Relaxed surfaces of Al2O3 (R-3c)

Miller indices refer to the conventional cell with roughly a = 4.8 Å, c = 13.0 Å. A slab's termination, or an adsorbate's site, needn't be the most stable one. Unless it was free, the lattice is the bulk crystal's, which may come from another functional.

A (0001) slab (12 Al and 18 O atoms), relaxed in r2SCAN:
30
Lattice="4.7591 0 0 -2.3796 4.1215 0 0 0 26.4322" pbc="T T F"
Al 0 0 7.663
O 3.078 0.039 7.805
O 0.875 1.436 7.805
O 3.186 2.646 7.805
Al 0 2.748 8.679
Al 2.38 1.374 8.943
O -0.738 1.464 9.951
O 1.481 2.751 9.951
O -0.743 4.028 9.951
Al 0 0 10.836
Al 0 2.748 11.28
O 0.724 1.266 12.134
O -1.645 2.861 12.134
O 0.921 4.116 12.134
Al 2.38 1.374 12.959
Al 0 0 13.474
O 1.655 0.108 14.298
O 3.838 1.379 14.298
O 1.645 2.634 14.298
Al 0 2.748 15.152
Al 2.38 1.374 15.596
O 0.743 1.467 16.481
O -1.481 2.745 16.481
O 0.738 4.031 16.481
Al 0 0 17.489
Al 0 2.748 17.753
O -0.699 1.334 18.627
O 1.573 2.849 18.627
O -0.875 4.059 18.627
Al 2.38 1.374 18.769

A (01-12) slab (12 Al and 18 O atoms), relaxed in r2SCAN:
30
Lattice="4.7591 0 0 0 5.1297 0 0 0 23.0133" pbc="T T F"
O 1.612 0.755 7.008
O 0.768 3.32 7.008
Al 0.137 1.65 7.415
Al 2.243 4.215 7.415
O 3.828 0.172 7.925
O 3.311 2.737 7.925
Al 2.397 1.293 8.691
Al 4.742 3.858 8.691
O 0.734 2.034 9.142
O 1.645 4.598 9.142
O 3.119 1.208 10.42
O 4.019 3.773 10.42
Al 0.003 1.98 10.813
Al 2.377 4.545 10.813
O 0.927 0.536 11.507
O 1.453 3.101 11.507
Al 2.377 1.656 12.2
Al 0.003 4.221 12.2
O 4.019 2.428 12.593
O 3.119 4.993 12.593
O 1.645 1.603 13.871
O 0.734 4.168 13.871
Al 4.742 2.343 14.322
Al 2.397 4.908 14.322
O 3.828 0.899 15.088
O 3.311 3.464 15.088
Al 2.243 1.986 15.599
Al 0.137 4.551 15.599
O 1.612 0.317 16.005
O 0.768 2.882 16.005

A (11-23) slab (20 Al and 30 O atoms), relaxed in r2SCAN:
50
Lattice="5.1297 0 0 2.2077 7.9419 0 0 0 24.1155" pbc="T T F"
Al 6.185 5.563 7.642
O 4.508 5.826 7.582
O 2.994 0.631 7.739
O 3.659 3.013 7.75
O 0.642 1.164 7.833
Al 2.043 2.239 7.924
O 1.161 3.89 8.008
O 2.178 6.694 8.091
Al 3.812 7.517 8.058
Al 4.286 1.493 8.723
Al 4.324 4.271 8.758
O 2.332 2.21 9.75
O 3.062 4.94 9.886
O 3.794 7.388 9.909
O 4.966 3.011 10.026
O 5.696 5.457 9.986
Al 2.031 6.632 9.954
Al 1.584 3.814 10.128
O 4.155 0.309 10.209
Al 2.393 0.807 10.884
Al 4.256 5.949 11.105
O 2.422 6.466 11.808
O 0.897 1.3 11.939
Al 4.874 2.882 11.873
O 1.508 3.754 11.962
Al 4.607 0.187 12.242
O 3.453 1.769 12.176
O 5.05 7.257 12.154
O 4.136 4.545 12.308
Al 2.303 5.061 13.011
Al 1.958 2.262 13.231
O 5.325 2.76 13.906
Al 4.974 7.197 13.987
O 4.514 0.057 14.089
O 5.991 5.553 14.129
O 2.764 3.623 14.206
Al 4.527 4.378 14.161
O 3.497 6.07 14.23
O 2.019 0.859 14.366
Al 5.194 1.576 15.393
Al 2.234 6.739 15.358
O 4.38 4.317 16.025
Al 2.746 3.494 16.058
O 5.397 7.12 16.107
Al 2.307 0.83 16.192
O 3.708 1.905 16.283
O 0.692 0.056 16.366
O 1.356 2.437 16.377
O 2.05 5.184 16.533
Al 5.503 5.447 16.473

A (01-15) slab (20 Al and 30 O atoms), relaxed in r2SCAN:
50
Lattice="4.7591 0 0 2.3796 8.121 0 0 0 24.6643" pbc="T T F"
O 2.735 4.419 6.728
O 6.753 7.6 6.921
Al 2.588 6.001 7.397
Al 4.56 1.064 7.526
O 5.337 2.628 7.8
Al 2.2 3.401 8.011
O 2.964 1.568 8.107
O 4.15 6.552 8.102
Al 2.212 0.043 8.688
O 1.653 5.151 8.881
O 0.595 0.637 9.197
O 3.851 4.042 9.528
Al 4.785 5.628 9.535
Al 4.829 2.534 9.659
O 5.491 7.46 10.048
O 1.675 2.971 10.266
Al 2.401 4.709 10.607
O 3.3 6.36 10.691
Al 2.35 7.954 10.736
O 4.017 1.648 11.082
O 5.501 5.294 11.337
Al 2.381 2.175 11.749
O 1.45 0.563 11.78
Al 4.74 7.049 11.823
O 3.129 3.941 12.183
O 6.39 7.625 12.481
Al 4.778 4.517 12.841
Al 4.758 1.271 12.916
O 0.93 2.882 12.884
O 4.018 6.272 13.327
O 3.122 1.798 13.582
Al 2.409 3.612 13.928
O 6.218 5.206 13.973
Al 2.359 6.857 14.058
O 0.705 0.474 14.398
O 4.027 4.107 14.616
Al 2.31 0.911 15.005
Al 4.733 5.939 15.129
O 5.667 7.524 15.137
O 1.784 2.808 15.468
O 3.106 6.415 15.784
Al 4.926 3.402 15.976
O 4.174 1.877 16.558
O 5.368 5.014 16.563
Al 0.18 0.044 16.653
O 1.802 0.817 16.864
Al 2.578 2.381 17.138
Al 2.171 5.566 17.268
O 2.766 3.966 17.744
O 6.784 7.148 17.936
